Relaxed structures from a DFT study of Ta(NtBu)(NEt2)3 adsorbed on Si(100)-(2×1), with one Cl on each dimer atom

They can include metastable forms and reference structures, such as a clean host or a free molecule. Learned potentials proposed many of the starting structures, and made any amorphous part.

A slab (C16Cl16H71N4Si112Ta), relaxed in r2SCAN+rVV10 with the first 64 atoms held:
220
Lattice="15.3747 0 0 0 15.3747 0 0 0 35" pbc="T T F"
H 1.139 0 5.004
H 2.705 0 5.004
H 4.983 0 5.004
H 6.548 0 5.004
H 8.826 0 5.004
H 10.392 0 5.004
H 12.67 0 5.004
H 14.236 0 5.004
H 1.137 3.844 5
H 2.707 3.844 5
H 4.981 3.844 5
H 6.55 3.844 5
H 8.824 3.844 5
H 10.394 3.844 5
H 12.668 3.844 5
H 14.238 3.844 5
H 1.139 7.687 5.004
H 2.705 7.687 5.004
H 4.983 7.687 5.004
H 6.548 7.687 5.004
H 8.826 7.687 5.004
H 10.392 7.687 5.004
H 12.67 7.687 5.004
H 14.236 7.687 5.004
H 1.137 11.531 5
H 2.707 11.531 5
H 4.981 11.531 5
H 6.55 11.531 5
H 8.824 11.531 5
H 10.394 11.531 5
H 12.668 11.531 5
H 14.238 11.531 5
Si 0 0 5.927
Si 3.844 0 5.927
Si 7.687 0 5.927
Si 11.531 0 5.927
Si 0 3.844 5.927
Si 3.844 3.844 5.927
Si 7.687 3.844 5.927
Si 11.531 3.844 5.927
Si 0 7.687 5.927
Si 3.844 7.687 5.927
Si 7.687 7.687 5.927
Si 11.531 7.687 5.927
Si 0 11.531 5.927
Si 3.844 11.531 5.927
Si 7.687 11.531 5.927
Si 11.531 11.531 5.927
Si 0 1.922 7.286
Si 3.844 1.922 7.286
Si 7.687 1.922 7.286
Si 11.531 1.922 7.286
Si 0 5.766 7.286
Si 3.844 5.766 7.286
Si 7.687 5.766 7.286
Si 11.531 5.766 7.286
Si 0 9.609 7.286
Si 3.844 9.609 7.286
Si 7.687 9.609 7.286
Si 11.531 9.609 7.286
Si 0 13.453 7.286
Si 3.844 13.453 7.286
Si 7.687 13.453 7.286
Si 11.531 13.453 7.286
Si 1.921 1.953 8.643
Si 5.765 1.952 8.643
Si 9.609 1.952 8.642
Si 13.453 1.953 8.644
Si 1.922 5.736 8.643
Si 5.765 5.736 8.643
Si 9.609 5.736 8.643
Si 13.453 5.736 8.644
Si 1.921 9.641 8.642
Si 5.766 9.641 8.643
Si 9.61 9.642 8.642
Si 13.453 9.641 8.645
Si 1.922 13.422 8.644
Si 5.765 13.422 8.643
Si 9.609 13.422 8.643
Si 13.453 13.424 8.645
Si 1.921 0.001 9.923
Si 5.764 -0.001 9.922
Si 9.61 0 9.922
Si 13.452 0.002 9.927
Si 1.919 7.689 9.922
Si 5.766 7.689 9.923
Si 9.611 7.69 9.921
Si 13.454 7.689 9.925
Si 1.921 3.843 10.077
Si 5.765 3.844 10.075
Si 9.61 3.844 10.076
Si 13.453 3.844 10.079
Si 1.92 11.531 10.079
Si 5.766 11.532 10.079
Si 9.611 11.532 10.079
Si 13.453 11.532 10.081
Si 0.001 -0.001 11.249
Si 3.843 0.003 11.245
Si 7.686 -0.002 11.242
Si 11.528 0.004 11.249
Si 0 7.687 11.249
Si 3.841 7.692 11.241
Si 7.69 7.691 11.242
Si 11.532 7.69 11.246
Si 0.001 3.845 11.476
Si 3.843 3.841 11.473
Si 7.687 3.842 11.47
Si 11.53 3.845 11.474
Si 0 11.532 11.48
Si 3.842 11.532 11.475
Si 7.689 11.533 11.476
Si 11.531 11.534 11.479
Si 0.003 1.831 12.726
Si 3.845 1.829 12.73
Si 7.684 1.828 12.719
Si 11.526 1.834 12.73
Si 0 5.858 12.732
Si 3.839 5.859 12.714
Si 7.694 5.858 12.717
Si 11.533 5.86 12.724
Si -0.001 9.516 12.73
Si 3.843 9.518 12.727
Si 7.69 9.518 12.727
Si 11.532 9.517 12.73
Si -0.001 13.547 12.734
Si 3.841 13.547 12.723
Si 7.69 13.547 12.727
Si 11.53 13.55 12.731
Si 1.923 1.212 13.944
Si 5.769 1.206 13.942
Si 9.6 1.222 13.944
Si 13.453 1.216 13.934
Si 1.925 6.477 13.941
Si 5.766 6.479 13.911
Si 9.611 6.477 13.938
Si 13.451 6.474 13.947
Si 1.923 8.896 13.942
Si 5.767 8.895 13.935
Si 9.609 8.896 13.943
Si 13.453 8.894 13.945
Si 1.924 14.168 13.944
Si 5.764 14.159 13.934
Si 9.609 14.178 13.942
Si 13.451 14.173 13.945
Cl 5.76 5.758 15.838
Cl 1.934 1.913 15.882
Cl 5.783 1.903 15.88
Cl 9.544 1.928 15.875
Cl 13.448 1.93 15.863
Cl 1.934 5.769 15.876
Cl 9.618 5.764 15.87
Cl 13.435 5.76 15.879
Cl 1.924 9.6 15.877
Cl 5.769 9.571 15.881
Cl 9.605 9.598 15.879
Cl 13.451 9.602 15.879
Cl 5.758 13.416 15.857
Cl 1.932 13.471 15.882
Cl 9.617 13.491 15.883
Cl 13.446 13.49 15.887
H 11.328 3.27 17.721
H 7.052 15.21 17.723
H 11.186 0.706 17.872
H 7.467 5.017 17.93
H 5.216 3.632 18.209
H 8.679 0.028 18.348
H 8.096 13.022 18.296
H 4.885 15.089 18.405
H 5.2 5.372 18.515
H 12.873 3.223 18.593
C 7.666 15.111 18.63
H 4.701 1.437 18.734
C 11.786 3.271 18.712
H 9.019 4.715 18.69
H 12.719 0.659 18.759
H 8.463 7.113 18.806
C 11.635 0.763 18.865
C 7.989 5.012 18.896
C 5.063 4.393 18.976
C 7.66 13.651 19.074
C 4.757 0.451 19.2
H 11.536 4.213 19.206
H 4.029 4.334 19.322
H 6.65 13.28 19.261
C 11.274 2.09 19.547
C 7.965 6.417 19.485
H 11.263 15.299 19.458
H 6.947 6.781 19.638
H 3.802 0.247 19.691
N 7.22 0.675 19.656
N 9.848 2.189 19.678
N 7.422 3.991 19.768
H 8.244 13.521 19.988
C 6.024 4.193 20.142
C 5.898 0.393 20.21
Ta 8.199 2.266 20.359
H 8.483 6.442 20.447
H 5.7 3.317 20.724
H 5.897 14.784 20.703
H 5.932 5.044 20.833
C 11.927 2.139 20.936
H 13.017 2.104 20.859
H 5.705 1.111 21.017
H 11.594 1.292 21.539
H 11.641 3.059 21.451
H 9.546 15.355 21.588
H 8.004 14.889 22.314
N 8.215 2.264 22.378
H 9.58 4.684 22.437
C 8.995 15.291 22.532
H 7.175 4.069 22.561
C 7.915 3.488 23.118
C 8.896 1.275 23.203
H 9.524 14.587 23.177
C 9.13 4.375 23.384
H 9.907 1.614 23.473
H 8.84 5.271 23.937
H 9.89 3.854 23.967
H 7.441 3.217 24.073
H 8.345 1.168 24.15

A slab (C16Cl16H71N4Si112Ta), relaxed in r2SCAN+rVV10 with the first 64 atoms held:
220
Lattice="15.3747 0 0 0 15.3747 0 0 0 35" pbc="T T F"
H 1.139 0 5.004
H 2.705 0 5.004
H 4.983 0 5.004
H 6.548 0 5.004
H 8.826 0 5.004
H 10.392 0 5.004
H 12.67 0 5.004
H 14.236 0 5.004
H 1.137 3.844 5
H 2.707 3.844 5
H 4.981 3.844 5
H 6.55 3.844 5
H 8.824 3.844 5
H 10.394 3.844 5
H 12.668 3.844 5
H 14.238 3.844 5
H 1.139 7.687 5.004
H 2.705 7.687 5.004
H 4.983 7.687 5.004
H 6.548 7.687 5.004
H 8.826 7.687 5.004
H 10.392 7.687 5.004
H 12.67 7.687 5.004
H 14.236 7.687 5.004
H 1.137 11.531 5
H 2.707 11.531 5
H 4.981 11.531 5
H 6.55 11.531 5
H 8.824 11.531 5
H 10.394 11.531 5
H 12.668 11.531 5
H 14.238 11.531 5
Si 0 0 5.927
Si 3.844 0 5.927
Si 7.687 0 5.927
Si 11.531 0 5.927
Si 0 3.844 5.927
Si 3.844 3.844 5.927
Si 7.687 3.844 5.927
Si 11.531 3.844 5.927
Si 0 7.687 5.927
Si 3.844 7.687 5.927
Si 7.687 7.687 5.927
Si 11.531 7.687 5.927
Si 0 11.531 5.927
Si 3.844 11.531 5.927
Si 7.687 11.531 5.927
Si 11.531 11.531 5.927
Si 0 1.922 7.286
Si 3.844 1.922 7.286
Si 7.687 1.922 7.286
Si 11.531 1.922 7.286
Si 0 5.766 7.286
Si 3.844 5.766 7.286
Si 7.687 5.766 7.286
Si 11.531 5.766 7.286
Si 0 9.609 7.286
Si 3.844 9.609 7.286
Si 7.687 9.609 7.286
Si 11.531 9.609 7.286
Si 0 13.453 7.286
Si 3.844 13.453 7.286
Si 7.687 13.453 7.286
Si 11.531 13.453 7.286
Si 1.921 1.953 8.643
Si 5.765 1.953 8.643
Si 9.609 1.953 8.642
Si 13.453 1.953 8.643
Si 1.921 5.734 8.642
Si 5.766 5.735 8.643
Si 9.61 5.736 8.643
Si 13.452 5.736 8.645
Si 1.922 9.64 8.643
Si 5.765 9.639 8.643
Si 9.609 9.64 8.643
Si 13.453 9.64 8.643
Si 1.921 13.423 8.642
Si 5.766 13.422 8.643
Si 9.609 13.423 8.643
Si 13.452 13.422 8.645
Si 1.92 0.001 9.922
Si 5.764 0.001 9.922
Si 9.608 0.001 9.922
Si 13.452 0.001 9.924
Si 1.92 7.686 9.921
Si 5.766 7.687 9.923
Si 9.611 7.688 9.923
Si 13.453 7.69 9.925
Si 1.921 3.844 10.078
Si 5.765 3.844 10.078
Si 9.609 3.844 10.077
Si 13.453 3.843 10.078
Si 1.92 11.532 10.076
Si 5.765 11.53 10.077
Si 9.609 11.531 10.078
Si 13.451 11.53 10.08
Si -0.001 0 11.246
Si 3.841 0.002 11.244
Si 7.685 0.002 11.243
Si 11.529 0.002 11.245
Si 0.001 7.686 11.247
Si 3.841 7.685 11.242
Si 7.689 7.686 11.244
Si 11.531 7.694 11.248
Si 0 3.843 11.476
Si 3.842 3.845 11.475
Si 7.687 3.845 11.474
Si 11.531 3.842 11.474
Si 0 11.531 11.475
Si 3.842 11.533 11.471
Si 7.687 11.53 11.473
Si 11.529 11.528 11.478
Si -0.001 1.828 12.728
Si 3.841 1.831 12.725
Si 7.688 1.831 12.725
Si 11.529 1.829 12.73
Si 0.001 5.857 12.729
Si 3.843 5.859 12.727
Si 7.688 5.858 12.726
Si 11.533 5.859 12.719
Si 0.002 9.516 12.727
Si 3.839 9.517 12.716
Si 7.692 9.515 12.724
Si 11.524 9.518 12.741
Si -0.001 13.545 12.727
Si 3.841 13.547 12.724
Si 7.683 13.546 12.721
Si 11.529 13.546 12.723
Si 1.921 1.209 13.941
Si 5.765 1.216 13.935
Si 9.607 1.206 13.942
Si 13.451 1.208 13.942
Si 1.923 6.479 13.942
Si 5.766 6.482 13.938
Si 9.614 6.469 13.936
Si 13.452 6.475 13.938
Si 1.924 8.898 13.941
Si 5.762 8.9 13.921
Si 13.455 8.893 13.937
Si 1.921 14.164 13.941
Si 5.762 14.173 13.933
Si 9.604 14.162 13.93
Si 13.45 14.163 13.938
Si 9.601 8.891 13.959
Cl 5.754 9.624 15.846
Cl 1.922 1.913 15.876
Cl 5.767 1.918 15.871
Cl 9.603 1.888 15.884
Cl 13.45 1.908 15.878
Cl 9.64 5.728 15.854
Cl 1.924 5.778 15.878
Cl 5.772 5.804 15.88
Cl 13.449 5.785 15.879
Cl 1.931 9.603 15.875
Cl 9.566 9.57 15.903
Cl 13.468 9.576 15.881
Cl 13.436 13.447 15.869
Cl 1.923 13.458 15.875
Cl 5.751 13.484 15.873
Cl 9.586 13.451 15.862
H 7.277 12.003 17.737
H 8.025 6.992 17.907
H 10.842 11.776 17.897
H 12.503 11.188 18.027
H 11.516 9.106 18.072
H 4.842 11.494 18.069
H 7.002 10.352 18.253
H 5.888 8.204 18.437
H 7.789 14.058 18.446
C 11.729 11.767 18.534
C 6.94 11.389 18.586
H 12.094 12.791 18.636
H 7.367 5.524 18.657
C 7.931 6.442 18.845
C 5.49 11.727 18.917
H 9.446 13.643 18.892
C 11.395 8.834 19.129
H 5.355 12.786 19.149
H 8.933 6.17 19.185
H 5.224 6.777 19.249
H 13.187 7.636 19.173
H 10.745 7.958 19.15
C 8.469 13.925 19.29
C 5.828 7.678 19.391
H 13.464 9.314 19.625
C 12.759 8.484 19.711
N 7.86 11.526 19.709
H 5.153 11.143 19.777
H 8.567 14.891 19.79
C 7.235 7.319 19.89
N 10.703 9.894 19.851
C 11.395 11.179 19.898
H 5.322 8.325 20.111
N 8.002 8.515 20.074
C 7.958 12.872 20.267
H 10.75 11.893 20.436
H 12.308 11.106 20.507
Ta 8.852 10.006 20.552
H 6.985 13.191 20.668
H 12.674 8.218 20.767
H 6.58 5.627 21.099
H 8.626 12.83 21.135
C 7.133 6.562 21.22
H 8.132 6.331 21.596
H 6.296 9.657 21.918
H 6.621 7.174 21.965
N 8.903 10.228 22.55
H 10.903 10.834 22.55
H 6.37 11.282 22.611
C 6.449 10.218 22.844
H 10.896 8.38 23.015
C 10.175 10.402 23.244
C 7.805 9.898 23.451
H 5.646 9.951 23.534
H 7.831 8.838 23.742
C 10.753 9.11 23.815
H 10.045 11.136 24.053
H 11.718 9.296 24.292
H 7.93 10.476 24.379
H 10.089 8.672 24.561

A slab (C16Cl16H71N4Si112Ta), relaxed in r2SCAN+rVV10 with the first 64 atoms held:
220
Lattice="15.3747 0 0 0 15.3747 0 0 0 35" pbc="T T F"
H 1.139 0 5.004
H 2.705 0 5.004
H 4.983 0 5.004
H 6.548 0 5.004
H 8.826 0 5.004
H 10.392 0 5.004
H 12.67 0 5.004
H 14.236 0 5.004
H 1.137 3.844 5
H 2.707 3.844 5
H 4.981 3.844 5
H 6.55 3.844 5
H 8.824 3.844 5
H 10.394 3.844 5
H 12.668 3.844 5
H 14.238 3.844 5
H 1.139 7.687 5.004
H 2.705 7.687 5.004
H 4.983 7.687 5.004
H 6.548 7.687 5.004
H 8.826 7.687 5.004
H 10.392 7.687 5.004
H 12.67 7.687 5.004
H 14.236 7.687 5.004
H 1.137 11.531 5
H 2.707 11.531 5
H 4.981 11.531 5
H 6.55 11.531 5
H 8.824 11.531 5
H 10.394 11.531 5
H 12.668 11.531 5
H 14.238 11.531 5
Si 0 0 5.927
Si 3.844 0 5.927
Si 7.687 0 5.927
Si 11.531 0 5.927
Si 0 3.844 5.927
Si 3.844 3.844 5.927
Si 7.687 3.844 5.927
Si 11.531 3.844 5.927
Si 0 7.687 5.927
Si 3.844 7.687 5.927
Si 7.687 7.687 5.927
Si 11.531 7.687 5.927
Si 0 11.531 5.927
Si 3.844 11.531 5.927
Si 7.687 11.531 5.927
Si 11.531 11.531 5.927
Si 0 1.922 7.286
Si 3.844 1.922 7.286
Si 7.687 1.922 7.286
Si 11.531 1.922 7.286
Si 0 5.766 7.286
Si 3.844 5.766 7.286
Si 7.687 5.766 7.286
Si 11.531 5.766 7.286
Si 0 9.609 7.286
Si 3.844 9.609 7.286
Si 7.687 9.609 7.286
Si 11.531 9.609 7.286
Si 0 13.453 7.286
Si 3.844 13.453 7.286
Si 7.687 13.453 7.286
Si 11.531 13.453 7.286
Si 1.922 1.952 8.643
Si 5.766 1.952 8.643
Si 9.608 1.953 8.643
Si 13.453 1.953 8.642
Si 1.922 5.735 8.644
Si 5.766 5.735 8.644
Si 9.609 5.735 8.644
Si 13.453 5.735 8.644
Si 1.922 9.64 8.643
Si 5.766 9.64 8.643
Si 9.609 9.64 8.642
Si 13.453 9.64 8.642
Si 1.922 13.422 8.644
Si 5.765 13.421 8.643
Si 9.609 13.423 8.644
Si 13.453 13.422 8.643
Si 1.92 0 9.924
Si 5.765 -0.001 9.922
Si 9.608 0.002 9.924
Si 13.451 0.001 9.922
Si 1.924 7.688 9.923
Si 5.768 7.688 9.923
Si 9.609 7.689 9.923
Si 13.454 7.688 9.923
Si 1.922 3.842 10.078
Si 5.767 3.843 10.078
Si 9.609 3.842 10.079
Si 13.452 3.843 10.078
Si 1.922 11.531 10.079
Si 5.765 11.53 10.079
Si 9.609 11.53 10.078
Si 13.453 11.53 10.078
Si 3.843 0 11.245
Si 7.685 -0.001 11.246
Si 11.53 0.005 11.245
Si 15.371 0.002 11.246
Si 0.002 7.689 11.244
Si 3.846 7.689 11.245
Si 7.689 7.687 11.247
Si 11.532 7.69 11.243
Si -0.001 3.841 11.475
Si 3.845 3.843 11.473
Si 7.688 3.843 11.476
Si 11.531 3.84 11.476
Si 0 11.53 11.476
Si 3.844 11.531 11.476
Si 7.686 11.529 11.476
Si 11.532 11.529 11.474
Si 3.844 1.829 12.725
Si 7.685 1.828 12.727
Si 11.533 1.828 12.735
Si 15.368 1.828 12.731
Si 0.004 5.857 12.721
Si 3.848 5.858 12.722
Si 7.69 5.857 12.729
Si 11.53 5.858 12.718
Si 0 9.516 12.73
Si 3.845 9.516 12.729
Si 7.688 9.515 12.729
Si 11.533 9.516 12.73
Si 3.843 13.546 12.727
Si 7.685 13.543 12.728
Si 11.529 13.546 12.717
Si 15.373 13.547 12.725
Si 1.92 1.213 13.936
Si 5.763 1.21 13.943
Si 9.605 1.204 13.937
Si 1.927 6.476 13.932
Si 5.767 6.476 13.941
Si 9.614 6.477 13.94
Si 13.454 6.472 13.927
Si 1.923 8.894 13.94
Si 5.766 8.895 13.942
Si 9.611 8.896 13.942
Si 13.454 8.889 13.943
Si 1.92 14.167 13.937
Si 5.764 14.166 13.942
Si 9.61 14.162 13.936
Si 13.448 14.161 13.934
Si 13.452 1.209 13.959
Cl 13.42 13.399 15.849
Cl 1.923 1.927 15.868
Cl 5.757 1.914 15.878
Cl 9.6 1.888 15.876
Cl 13.459 1.912 15.896
Cl 13.456 5.747 15.853
Cl 1.938 5.773 15.867
Cl 5.769 5.77 15.876
Cl 9.633 5.77 15.872
Cl 1.92 9.585 15.881
Cl 5.766 9.597 15.878
Cl 9.613 9.595 15.878
Cl 13.456 9.565 15.888
Cl 1.913 13.461 15.872
Cl 5.763 13.462 15.877
Cl 9.617 13.465 15.875
H 10.965 3.608 17.761
H 0.535 4.149 17.776
H 0.235 0.518 17.965
H 12.909 15.306 18.044
H 14.962 14.253 18.082
H 14.242 4.411 18.241
H 0.008 6.574 18.154
H 2.552 3.544 18.499
H 9.454 4.213 18.474
H 12.186 5.68 18.512
C 15.267 4.464 18.611
C 0.17 15.011 18.607
C 10.363 3.638 18.671
H 1.176 14.613 18.752
H 2.078 1.892 18.906
H 10.076 2.616 18.927
C 0.215 5.905 18.992
C 12.601 0.062 19.091
H 11.742 0.736 19.079
H 11.348 13.681 19.093
H 10.696 6.305 19.235
C 2.382 2.853 19.327
H 1.266 6.034 19.263
C 11.58 5.689 19.42
H 13.001 13.353 19.602
N 15.366 3.517 19.716
C 12.191 14.083 19.66
H 3.335 2.718 19.842
C 11.179 4.26 19.809
H 14.976 6.215 19.841
N 13.652 0.724 19.851
C 14.916 15.372 19.946
N 12.353 3.467 20.022
H 12.164 6.153 20.217
C 1.326 3.379 20.293
H 0.252 0.625 20.507
Ta 13.805 2.574 20.54
H 14.795 14.466 20.557
H 1.664 4.34 20.709
H 11.891 14.176 20.706
H 9.424 4.872 20.949
C 10.339 4.292 21.093
H 1.256 2.703 21.153
H 10.068 3.276 21.386
H 10.913 4.741 21.906
H 13.485 5.145 21.896
N 13.988 2.526 22.544
H 14.504 0.5 22.567
H 15.115 5.026 22.571
C 14.052 4.981 22.817
H 12.045 0.615 22.986
C 14.092 1.251 23.247
C 13.698 3.641 23.438
H 13.817 5.797 23.503
H 12.639 3.648 23.736
C 12.765 0.735 23.798
H 14.816 1.355 24.071
H 12.9 15.142 24.287
H 14.279 3.507 24.362
H 12.342 1.423 24.53

A slab (C16Cl16H71N4Si112Ta), relaxed in r2SCAN+rVV10 with the first 64 atoms held:
220
Lattice="15.3747 0 0 0 15.3747 0 0 0 35" pbc="T T F"
H 1.139 0 5.004
H 2.705 0 5.004
H 4.983 0 5.004
H 6.548 0 5.004
H 8.826 0 5.004
H 10.392 0 5.004
H 12.67 0 5.004
H 14.236 0 5.004
H 1.137 3.844 5
H 2.707 3.844 5
H 4.981 3.844 5
H 6.55 3.844 5
H 8.824 3.844 5
H 10.394 3.844 5
H 12.668 3.844 5
H 14.238 3.844 5
H 1.139 7.687 5.004
H 2.705 7.687 5.004
H 4.983 7.687 5.004
H 6.548 7.687 5.004
H 8.826 7.687 5.004
H 10.392 7.687 5.004
H 12.67 7.687 5.004
H 14.236 7.687 5.004
H 1.137 11.531 5
H 2.707 11.531 5
H 4.981 11.531 5
H 6.55 11.531 5
H 8.824 11.531 5
H 10.394 11.531 5
H 12.668 11.531 5
H 14.238 11.531 5
Si 0 0 5.927
Si 3.844 0 5.927
Si 7.687 0 5.927
Si 11.531 0 5.927
Si 0 3.844 5.927
Si 3.844 3.844 5.927
Si 7.687 3.844 5.927
Si 11.531 3.844 5.927
Si 0 7.687 5.927
Si 3.844 7.687 5.927
Si 7.687 7.687 5.927
Si 11.531 7.687 5.927
Si 0 11.531 5.927
Si 3.844 11.531 5.927
Si 7.687 11.531 5.927
Si 11.531 11.531 5.927
Si 0 1.922 7.286
Si 3.844 1.922 7.286
Si 7.687 1.922 7.286
Si 11.531 1.922 7.286
Si 0 5.766 7.286
Si 3.844 5.766 7.286
Si 7.687 5.766 7.286
Si 11.531 5.766 7.286
Si 0 9.609 7.286
Si 3.844 9.609 7.286
Si 7.687 9.609 7.286
Si 11.531 9.609 7.286
Si 0 13.453 7.286
Si 3.844 13.453 7.286
Si 7.687 13.453 7.286
Si 11.531 13.453 7.286
Si 1.922 1.954 8.643
Si 5.766 1.953 8.644
Si 9.609 1.953 8.643
Si 13.453 1.954 8.642
Si 1.922 5.734 8.644
Si 5.766 5.734 8.644
Si 9.609 5.734 8.644
Si 13.453 5.735 8.644
Si 1.921 9.639 8.642
Si 5.765 9.64 8.642
Si 9.61 9.639 8.642
Si 13.453 9.638 8.643
Si 1.921 13.423 8.643
Si 5.766 13.423 8.644
Si 9.609 13.423 8.643
Si 13.453 13.422 8.643
Si 1.921 0.002 9.922
Si 5.766 0.001 9.924
Si 9.609 0.001 9.923
Si 13.455 0.002 9.92
Si 1.92 7.688 9.922
Si 5.765 7.688 9.923
Si 9.61 7.687 9.923
Si 13.452 7.687 9.926
Si 1.922 3.843 10.08
Si 5.766 3.843 10.08
Si 9.608 3.843 10.08
Si 13.453 3.844 10.08
Si 1.919 11.531 10.074
Si 5.765 11.53 10.076
Si 9.611 11.53 10.074
Si 13.454 11.529 10.077
Si 0 0.003 11.246
Si 3.842 0.003 11.245
Si 7.688 0.002 11.247
Si 11.534 0.002 11.24
Si 0 7.687 11.248
Si 3.842 7.689 11.243
Si 7.687 7.688 11.244
Si 11.53 7.687 11.248
Si 0 3.844 11.478
Si 3.845 3.843 11.478
Si 7.686 3.842 11.479
Si 11.531 3.844 11.476
Si 0 11.53 11.475
Si 3.84 11.53 11.469
Si 7.69 11.529 11.469
Si 11.532 11.528 11.473
Si 0.001 1.83 12.733
Si 3.846 1.828 12.731
Si 7.686 1.828 12.735
Si 11.534 1.828 12.725
Si 0 5.859 12.73
Si 3.842 5.861 12.724
Si 7.685 5.86 12.725
Si 11.53 5.858 12.73
Si 0 9.516 12.729
Si 3.84 9.519 12.724
Si 7.69 9.518 12.723
Si 11.53 9.516 12.73
Si 3.839 13.543 12.718
Si 7.69 13.54 12.72
Si 11.537 13.545 12.716
Si 15.373 13.546 12.723
Si 1.924 1.209 13.945
Si 5.765 1.194 13.945
Si 9.613 1.203 13.937
Si 13.453 1.209 13.944
Si 1.923 6.476 13.943
Si 5.763 6.493 13.93
Si 9.605 6.476 13.941
Si 13.452 6.477 13.943
Si 1.922 8.896 13.944
Si 5.765 8.909 13.932
Si 9.608 8.896 13.944
Si 13.453 8.897 13.942
Si 1.919 14.166 13.934
Si 5.764 14.155 13.923
Si 9.616 14.16 13.925
Si 13.452 14.165 13.939
Cl 5.755 1.827 15.903
Cl 1.94 1.898 15.886
Cl 9.628 1.891 15.88
Cl 13.449 1.905 15.881
Cl 1.938 5.759 15.873
Cl 5.756 5.821 15.876
Cl 9.586 5.762 15.873
Cl 13.45 5.773 15.877
Cl 1.927 9.6 15.878
Cl 5.766 9.611 15.868
Cl 9.602 9.596 15.88
Cl 13.452 9.6 15.877
Cl 9.637 13.434 15.853
Cl 1.904 13.461 15.869
Cl 5.744 13.451 15.86
Cl 13.448 13.461 15.874
H 4.289 3.877 17.421
H 6.913 4.016 17.579
H 8.331 15.189 17.804
H 7.827 2.576 17.985
H 7.603 12.775 18.036
H 3.612 13.385 18.153
H 6.671 15.002 18.301
H 4.534 0.318 18.359
C 7.29 3.423 18.423
C 3.948 3.739 18.449
H 3.507 2.742 18.526
H 10.438 0.012 18.58
H 9.094 4.617 18.622
C 7.705 14.852 18.642
H 3.169 4.479 18.651
C 7.936 13.365 18.892
H 2.962 0.199 19.111
H 10.18 1.683 19.096
H 8.993 13.146 19.051
H 5.101 13.373 19.11
C 4.066 13.718 19.088
N 6.17 2.905 19.201
C 8.267 4.26 19.242
C 4.006 15.238 19.208
C 5.099 3.874 19.44
H 5.503 4.895 19.412
C 10.361 0.666 19.452
H 7.777 5.131 19.682
N 7.922 0.318 19.817
H 7.386 13.038 19.777
H 3.537 13.235 19.91
H 11.326 0.648 19.962
H 8.681 3.662 20.058
C 9.254 0.227 20.404
Ta 6.331 1.326 20.435
N 4.576 0.371 20.455
H 4.706 3.739 20.454
H 9.454 14.578 20.748
H 2.129 1.53 20.862
H 9.258 0.861 21.292
H 3.125 14.651 21.516
C 3.691 0.212 21.608
C 2.725 1.381 21.765
H 3.284 2.3 21.958
N 6.613 1.867 22.11
H 7.018 4.498 22.315
H 4.304 0.124 22.506
H 2.039 1.215 22.599
H 8.93 2.944 22.929
H 5.38 4.139 22.881
C 6.44 4.062 23.132
C 6.83 2.592 23.328
C 8.312 2.5 23.712
H 8.605 1.455 23.831
H 6.623 4.643 24.041
H 4.914 2.037 24.174
C 5.971 1.975 24.439
H 6.231 0.924 24.574
H 8.508 3.027 24.649
H 6.123 2.498 25.386

The free adsorbate (C16H39N4Ta), relaxed in r2SCAN+rVV10:
60
C16H39N4Ta
Ta -0.119 0.013 0.094
C 3.094 -1.845 -1.396
C 2.879 -0.384 -0.983
C 3.835 -0.024 0.162
C 3.152 0.53 -2.185
N 1.526 -0.2 -0.546
H 2.905 -2.512 -0.553
H 4.119 -2.005 -1.74
H 2.411 -2.115 -2.204
H 4.877 -0.135 -0.148
H 3.657 -0.673 1.022
H 3.67 1.009 0.475
H 3.03 1.576 -1.9
H 2.451 0.311 -2.991
H 4.17 0.39 -2.557
C -0.214 4.244 -0.372
C -0.011 2.902 -1.067
N -0.768 1.808 -0.471
C -2.216 1.994 -0.449
C -2.847 2.178 -1.824
H 0.008 4.164 0.694
H -1.237 4.61 -0.478
H 0.449 4.994 -0.807
H 1.042 2.623 -1.02
H -0.256 3.007 -2.134
H -2.488 2.837 0.202
H -2.668 1.109 0.021
H -2.519 3.107 -2.293
H -3.935 2.214 -1.743
H -2.573 1.35 -2.48
C -3.743 -1.636 -0.85
C -2.492 -1.769 0.014
N -1.247 -1.446 -0.676
C -0.872 -2.376 -1.734
C -0.406 -3.735 -1.222
H -4.639 -1.813 -0.251
H -3.747 -2.359 -1.666
H -3.808 -0.638 -1.286
H -2.448 -2.782 0.442
H -2.586 -1.103 0.882
H -1.708 -2.513 -2.433
H -0.066 -1.913 -2.306
H -1.193 -4.259 -0.677
H -0.1 -4.373 -2.053
H 0.446 -3.609 -0.551
C 1.191 -2.187 2.395
C 0.829 -0.822 2.955
N -0.113 -0.109 2.099
C -0.981 0.803 2.834
C -0.25 2.003 3.427
H 1.907 -2.695 3.044
H 1.64 -2.086 1.405
H 0.3 -2.812 2.3
H 1.746 -0.237 3.114
H 0.369 -0.951 3.945
H -1.768 1.169 2.164
H -1.495 0.25 3.635
H -0.945 2.672 3.939
H 0.504 1.687 4.149
H 0.252 2.561 2.634
